Relaxed structures: I4/mmm Pt2Si(101) on P-3m1 Ag2F(10-10)

6 cells of Pt2Si(101) on 5 of Ag2F(10-10), with [11-1] along [2-423]; the film is strained by +1.1% and −0.5% in the plane and −0.2% along its normal. The learned potential PET-MAD placed the film on the substrate, for up to three pairs of terminations. DFT then relaxed up to 6 Å on each side of the interface, with the rest of the substrate held and the rest of the film rigid, and the same atoms of each slab alone.

The interface (50 Ag, 25 F, 48 Pt and 24 Si atoms), relaxed in r2SCAN+rVV10:
147
Lattice="-5.9396 5.714 0 -8.9094 -5.714 0 0 0 38.4" pbc="T T F"
F -11.879 -0.669 6.938
F -8.909 -0.669 6.938
F -5.939 -0.669 6.938
F -2.97 -0.669 6.938
F -5.939 5.045 6.938
Ag -7.427 -4.609 7.106
Ag -10.397 1.105 7.106
Ag -7.427 1.105 7.106
Ag -4.457 1.105 7.106
Ag -1.488 1.105 7.106
Ag -10.402 -2.07 8.116
Ag -7.432 -2.07 8.116
Ag -4.462 -2.07 8.116
Ag -7.432 3.644 8.116
Ag -4.462 3.644 8.116
Ag -8.913 -4.047 9.406
Ag -11.883 1.667 9.406
Ag -8.913 1.667 9.406
Ag -5.943 1.667 9.406
Ag -2.973 1.667 9.406
F -13.361 -0.21 9.876
F -10.391 -0.21 9.876
F -7.421 -0.21 9.876
F -4.451 -0.21 9.876
F -1.481 -0.21 9.876
Ag -11.881 -1.744 10.959
Ag -8.912 -1.744 10.959
Ag -5.942 -1.744 10.959
Ag -2.972 -1.744 10.959
Ag -5.942 3.97 10.959
Ag -10.394 -3.961 11.844
Ag -7.424 -3.961 11.844
Ag -10.394 1.753 11.844
Ag -7.425 1.753 11.844
Ag -4.455 1.753 11.844
F -11.879 0 12.701
F -8.909 0 12.701
F -5.94 0 12.701
F -2.97 0 12.701
F 0 0 12.701
Ag -10.341 -1.751 13.548
Ag -4.533 -1.75 13.516
Ag -7.424 -1.801 13.572
Ag -7.417 3.984 13.56
Ag -4.421 3.983 13.576
Ag -8.99 1.778 14.349
Ag -5.926 1.821 14.432
Ag -2.896 1.77 14.425
Ag -8.896 -3.971 14.558
Ag -11.894 1.741 14.642
F -13.386 0.004 15.24
F -10.337 0.046 15.219
F -7.433 0.034 15.154
F -4.47 0.094 15.151
F -1.458 0.056 15.187
Ag -3.081 -1.666 15.953
Ag -11.743 -1.678 16.07
Ag -8.844 -1.678 16.144
Ag -5.942 -1.673 16.145
Ag -5.976 4.004 16.244
Ag -7.606 1.822 16.741
Ag -4.232 1.836 16.936
Ag -7.607 -3.788 17.383
F -2.95 0.035 17.591
F -11.847 0.243 17.641
F -5.945 0.255 17.596
Ag -10.592 2.201 17.762
F -14.694 -0.053 17.864
F -8.962 0.424 17.875
Ag -10.405 -4.104 18.323
Ag -10.119 -1.428 18.544
Ag -12.996 -1.587 18.585
Ag -8.46 3.755 18.618
Ag -7.019 -1.393 18.745
Ag -6.069 2.296 18.936
Pt -8.608 -3.039 20.261
Pt -4.725 -2.065 20.334
Pt -3.663 1.782 20.302
Pt -6.619 4.596 20.474
Pt -11.594 -0.164 20.581
Pt -7.652 0.77 20.562
Si -6.351 -3.64 21.032
Si -5.316 0.156 21.023
Si -1.365 1.119 21.03
Si -9.309 -0.839 21.106
Si -8.354 3.033 21.085
Si -4.334 3.957 21.158
Pt -6.993 -1.468 21.949
Pt -3.044 -0.441 21.885
Pt -13.938 0.521 21.944
Pt -10.92 -2.429 21.968
Pt -9.971 1.466 21.965
Pt -5.969 2.372 21.975
Pt -5.359 0.167 23.539
Pt -6.355 -3.63 23.557
Pt -9.324 -0.768 23.567
Pt -1.406 1.117 23.554
Pt -8.342 3.068 23.553
Pt -4.383 4.007 23.58
Si -11.019 -2.35 24.392
Si -7.055 -1.393 24.381
Si -3.107 -0.433 24.365
Si -13.992 0.521 24.386
Si -10.026 1.473 24.387
Si -6.073 2.412 24.39
Pt -8.754 -2.961 25.196
Pt -4.794 -2.009 25.196
Pt -11.723 -0.104 25.196
Pt -7.764 0.848 25.196
Pt -3.804 1.8 25.196
Pt -6.774 4.657 25.196
Pt -8.191 -5.152 26.839
Pt -11.161 -2.295 26.839
Pt -7.201 -1.342 26.839
Pt -3.241 -0.39 26.839
Pt -10.171 1.515 26.839
Pt -6.211 2.467 26.839
Si -8.879 -2.922 27.638
Si -4.92 -1.97 27.638
Si -11.849 -0.065 27.638
Si -7.889 0.887 27.638
Si -3.929 1.839 27.638
Si -6.899 4.696 27.638
Pt -6.602 -3.549 28.469
Pt -9.572 -0.692 28.469
Pt -5.612 0.261 28.469
Pt -1.652 1.213 28.469
Pt -8.582 3.118 28.469
Pt -4.622 4.07 28.469
Pt -8.897 -2.904 30.04
Pt -4.938 -1.951 30.04
Pt -11.867 -0.047 30.04
Pt -7.907 0.906 30.04
Pt -3.948 1.858 30.04
Pt -6.918 4.715 30.04
Si -6.547 -3.541 31.003
Si -9.517 -0.684 31.003
Si -5.557 0.268 31.003
Si -1.597 1.221 31.003
Si -8.527 3.125 31.003
Si -4.567 4.077 31.003
Pt -8.223 -5.126 31.469
Pt -11.193 -2.269 31.469
Pt -7.233 -1.317 31.469
Pt -3.273 -0.365 31.469
Pt -10.203 1.54 31.469
Pt -6.243 2.492 31.469

The strained slab of I4/mmm Pt2Si(101) alone (48 Pt and 24 Si atoms), relaxed in r2SCAN+rVV10:
72
Lattice="-5.9396 5.714 0 -8.9094 -5.714 0 0 0 24" pbc="T T F"
Pt -8.642 -3.041 6.529
Pt -4.682 -2.088 6.53
Pt -11.612 -0.184 6.529
Pt -7.652 0.769 6.53
Pt -3.692 1.721 6.53
Pt -6.662 4.578 6.53
Si -6.354 -3.672 7.037
Si -9.324 -0.815 7.037
Si -5.364 0.138 7.037
Si -1.405 1.09 7.037
Si -8.334 2.995 7.037
Si -4.375 3.947 7.037
Pt -10.94 -2.401 7.952
Pt -6.98 -1.449 7.952
Pt -3.021 -0.497 7.952
Pt -13.91 0.455 7.952
Pt -9.95 1.408 7.952
Pt -5.99 2.36 7.952
Pt -6.312 -3.66 9.54
Pt -9.282 -0.803 9.54
Pt -5.322 0.149 9.54
Pt -1.362 1.102 9.54
Pt -8.292 3.006 9.54
Pt -4.332 3.959 9.54
Si -10.963 -2.38 10.373
Si -7.003 -1.428 10.373
Si -3.044 -0.475 10.373
Si -13.933 0.477 10.373
Si -9.973 1.429 10.373
Si -6.013 2.382 10.373
Pt -8.688 -3.003 11.178
Pt -4.729 -2.05 11.178
Pt -11.658 -0.146 11.178
Pt -7.699 0.807 11.178
Pt -3.739 1.759 11.178
Pt -6.709 4.616 11.178
Pt -8.126 -5.193 12.821
Pt -11.096 -2.336 12.821
Pt -7.136 -1.383 12.821
Pt -3.176 -0.431 12.821
Pt -10.106 1.474 12.821
Pt -6.146 2.426 12.821
Si -8.814 -2.963 13.62
Si -4.854 -2.011 13.62
Si -11.784 -0.106 13.62
Si -7.824 0.846 13.62
Si -3.864 1.798 13.62
Si -6.834 4.655 13.62
Pt -6.537 -3.59 14.452
Pt -9.507 -0.733 14.452
Pt -5.547 0.219 14.452
Pt -1.587 1.172 14.452
Pt -8.517 3.076 14.452
Pt -4.557 4.029 14.452
Pt -8.832 -2.945 16.023
Pt -4.872 -1.993 16.023
Pt -11.802 -0.088 16.023
Pt -7.842 0.864 16.023
Pt -3.882 1.817 16.023
Pt -6.852 4.674 16.023
Si -6.482 -3.582 16.985
Si -9.451 -0.725 16.985
Si -5.492 0.227 16.985
Si -1.532 1.179 16.985
Si -8.462 3.084 16.985
Si -4.502 4.036 16.985
Pt -8.158 -5.168 17.451
Pt -11.128 -2.311 17.451
Pt -7.168 -1.358 17.451
Pt -3.208 -0.406 17.451
Pt -10.138 1.499 17.451
Pt -6.178 2.451 17.451
